Relaxed structures: P-3m1 NiTe2(0001) on C2/m Lu2Si2O7(110)

6 cells of NiTe2(0001) on 3 of Lu2Si2O7(110), with [11-20] along [1-1-2]; the film is strained by +1.6% and −1.6% in the plane and +0.2% along its normal. The learned potential PET-MAD placed the film on the substrate, for up to three pairs of terminations. DFT then relaxed up to 6 Å on each side of the interface, with the rest of the substrate held and the rest of the film rigid, and the same atoms of each slab alone.

The interface (24 Lu, 18 Ni, 84 O, 24 Si and 36 Te atoms), relaxed in r2SCAN+rVV10:
186
Lattice="-5.4037 5.4596 0 -8.6944 -5.4596 0 0 0 50.4" pbc="T T F"
O -9.086 -2.78 7.265
O -9.791 2.679 7.265
O -5.091 2.679 7.265
O -11.341 0.365 7.521
O -6.642 0.365 7.521
O -1.942 0.365 7.521
Lu -12.291 -1.463 7.922
Lu -7.592 -1.463 7.922
Lu -2.893 -1.463 7.922
Si -9.93 -3.809 8.18
Si -10.634 1.651 8.18
Si -5.934 1.651 8.18
O -11.047 -2.828 8.941
O -6.348 -2.828 8.941
O -7.052 2.632 8.941
O -8.972 -4.335 9.43
O -9.676 1.124 9.43
O -4.977 1.124 9.43
O -12.981 -1.112 9.872
O -8.282 -1.112 9.872
O -3.582 -1.112 9.872
Si -13.858 0.084 10.564
Si -9.159 0.084 10.564
Si -4.459 0.084 10.564
Lu -11.536 -2.468 11.031
Lu -6.837 -2.468 11.031
Lu -7.541 2.991 11.031
O -10.401 -0.593 11.357
O -5.702 -0.593 11.357
O -1.002 -0.593 11.357
O -7.546 -4.461 11.56
O -8.251 0.999 11.56
O -3.551 0.999 11.56
O -10.113 -3.196 12.641
O -5.413 -3.196 12.641
O -6.118 2.264 12.641
O -7.978 -1.536 12.66
O -3.279 -1.536 12.66
O -3.983 3.923 12.66
Lu -11.512 0.255 13.078
Lu -6.812 0.255 13.078
Lu -2.113 0.255 13.078
Si -9.185 -2.186 13.526
Si -4.486 -2.186 13.526
Si -5.191 3.274 13.526
O -10.113 -1.054 14.248
O -5.413 -1.054 14.248
O -6.118 4.406 14.248
O -8.458 -3.057 14.688
O -9.162 2.402 14.688
O -4.463 2.402 14.688
O -12.206 0.399 15.128
O -7.507 0.399 15.128
O -2.808 0.398 15.128
Si -7.73 -3.929 15.85
Si -8.434 1.531 15.85
Si -3.735 1.531 15.85
Lu -10.807 -0.91 16.298
Lu -6.108 -0.91 16.298
Lu -6.812 4.549 16.298
O -8.938 -4.578 16.716
O -6.803 -2.919 16.735
O -9.642 0.881 16.716
O -4.943 0.881 16.716
O -7.507 2.541 16.735
O -2.808 2.541 16.735
O -9.408 -1.667 17.882
O -4.709 -1.667 17.882
O -11.973 -0.008 17.901
O -7.274 -0.008 17.901
O -2.574 -0.008 17.901
O -5.413 3.792 17.882
Lu -10.103 -3.676 18.319
Lu -10.807 1.784 18.319
Lu -6.108 1.784 18.319
Si -13.181 -0.657 18.768
Si -8.481 -0.657 18.768
Si -3.782 -0.657 18.768
O -8.704 -4.985 19.489
O -9.408 0.475 19.489
O -4.709 0.475 19.489
O -12.453 -1.529 19.929
O -7.753 -1.529 19.929
O -3.054 -1.529 19.929
O -6.098 -3.533 20.369
O -6.803 1.927 20.369
O -2.103 1.927 20.369
Si -7.026 -2.4 21.091
Si -7.73 3.06 21.091
Si -3.031 3.06 21.091
Lu -10.103 0.618 21.54
Lu -5.404 0.618 21.54
Lu -0.704 0.618 21.54
O -8.233 -3.05 21.957
O -10.798 -1.39 21.976
O -6.098 -1.39 21.976
O -8.938 2.41 21.957
O -4.238 2.41 21.957
O -6.803 4.07 21.976
O -13.39 -0.123 23.012
O -8.69 -0.133 23.022
O -3.991 -0.128 23.025
O -11.217 1.482 23.234
O -6.516 1.48 23.226
O -1.82 1.479 23.236
Lu -4.664 -2.129 23.544
Lu -5.366 3.336 23.54
Lu -9.366 -2.134 23.554
Si -12.466 0.784 24.004
Si -7.764 0.787 23.998
Si -3.077 0.798 24.009
O -8.639 1.957 24.733
O -3.962 1.969 24.732
O -7.943 -3.515 24.753
O -11.925 -0.335 25.057
O -7.223 -0.307 25.08
O -2.551 -0.283 25.107
O -9.848 -1.805 25.649
O -5.141 -1.794 25.634
O -5.866 3.691 25.618
Si -10.992 -0.811 26.329
Si -6.273 -0.803 26.327
Si -1.591 -0.793 26.34
Lu -8.623 -3.148 26.709
Lu -9.325 2.305 26.682
Lu -4.665 2.339 26.685
O -10.324 0.493 26.984
O -5.597 0.484 27.012
O -0.911 0.491 27.032
O -11.867 -1.778 27.282
O -7.13 -1.786 27.285
O -7.833 3.668 27.293
Te -7.307 -4.517 29.847
Te -9.964 -1.841 29.848
Te -2.443 0.028 29.909
Te -8.924 1.838 29.901
Te -5.143 2.753 29.883
Te -6.197 -0.889 29.966
Ni -7.837 -2.4 31.216
Ni -4.037 -1.486 31.237
Ni -10.548 0.324 31.163
Ni -6.753 1.259 31.215
Ni -2.962 2.175 31.179
Ni -5.664 4.909 31.169
Te -9.51 -3.889 32.438
Te -5.689 -3.006 32.495
Te -12.193 -1.144 32.495
Te -8.397 -0.266 32.488
Te -4.591 0.653 32.45
Te -7.278 3.405 32.541
Te -7.295 -4.346 35.136
Te -9.997 -1.616 35.136
Te -6.198 -0.706 35.136
Te -2.4 0.204 35.136
Te -8.9 2.024 35.136
Te -5.102 2.934 35.136
Ni -7.837 -2.212 36.44
Ni -4.038 -1.302 36.44
Ni -10.539 0.518 36.44
Ni -6.74 1.428 36.44
Ni -2.941 2.338 36.44
Ni -5.643 5.067 36.44
Te -9.476 -3.718 37.743
Te -5.677 -2.808 37.743
Te -12.178 -0.988 37.743
Te -8.379 -0.078 37.743
Te -4.58 0.832 37.743
Te -7.282 3.562 37.743
Te -7.342 -4.273 40.476
Te -10.044 -1.543 40.476
Te -6.245 -0.633 40.476
Te -2.446 0.277 40.476
Te -8.947 2.097 40.476
Te -5.148 3.007 40.476
Ni -7.891 -2.13 41.755
Ni -4.093 -1.22 41.755
Ni -10.593 0.6 41.755
Ni -6.794 1.51 41.755
Ni -2.996 2.42 41.755
Ni -5.698 5.15 41.755
Te -9.536 -3.63 43.082
Te -5.737 -2.72 43.082
Te -12.238 -0.9 43.082
Te -8.439 0.009 43.082
Te -4.64 0.919 43.082
Te -7.342 3.649 43.082

The strained slab of P-3m1 NiTe2(0001) alone (18 Ni and 36 Te atoms), relaxed in r2SCAN+rVV10:
54
Lattice="-5.4037 5.4596 0 -8.6944 -5.4596 0 0 0 26.88" pbc="T T F"
Te -7.347 -4.568 6.855
Te -10.049 -1.838 6.855
Te -6.25 -0.928 6.856
Te -2.452 -0.018 6.856
Te -8.952 1.802 6.856
Te -5.154 2.712 6.856
Ni -7.888 -2.426 8.17
Ni -4.09 -1.516 8.17
Ni -10.59 0.304 8.17
Ni -6.791 1.214 8.17
Ni -2.993 2.124 8.17
Ni -5.695 4.854 8.17
Te -9.531 -3.93 9.455
Te -5.732 -3.02 9.455
Te -12.232 -1.2 9.455
Te -8.434 -0.29 9.455
Te -4.635 0.62 9.455
Te -7.337 3.35 9.455
Te -7.382 -4.454 12.138
Te -10.084 -1.724 12.138
Te -6.285 -0.814 12.138
Te -2.486 0.096 12.138
Te -8.987 1.915 12.138
Te -5.188 2.825 12.138
Ni -7.923 -2.321 13.442
Ni -4.124 -1.411 13.442
Ni -10.625 0.409 13.442
Ni -6.826 1.319 13.442
Ni -3.027 2.229 13.442
Ni -5.729 4.959 13.442
Te -9.562 -3.826 14.745
Te -5.763 -2.916 14.745
Te -12.264 -1.096 14.745
Te -8.465 -0.186 14.745
Te -4.667 0.724 14.745
Te -7.368 3.453 14.745
Te -7.428 -4.381 17.478
Te -10.13 -1.651 17.478
Te -6.331 -0.741 17.478
Te -2.533 0.169 17.478
Te -9.033 1.989 17.478
Te -5.234 2.899 17.478
Ni -7.978 -2.238 18.758
Ni -4.179 -1.328 18.758
Ni -10.679 0.492 18.758
Ni -6.881 1.402 18.758
Ni -3.082 2.312 18.758
Ni -5.784 5.041 18.758
Te -9.622 -3.739 20.084
Te -5.823 -2.829 20.084
Te -12.324 -1.009 20.084
Te -8.525 -0.099 20.084
Te -4.727 0.811 20.084
Te -7.428 3.541 20.084
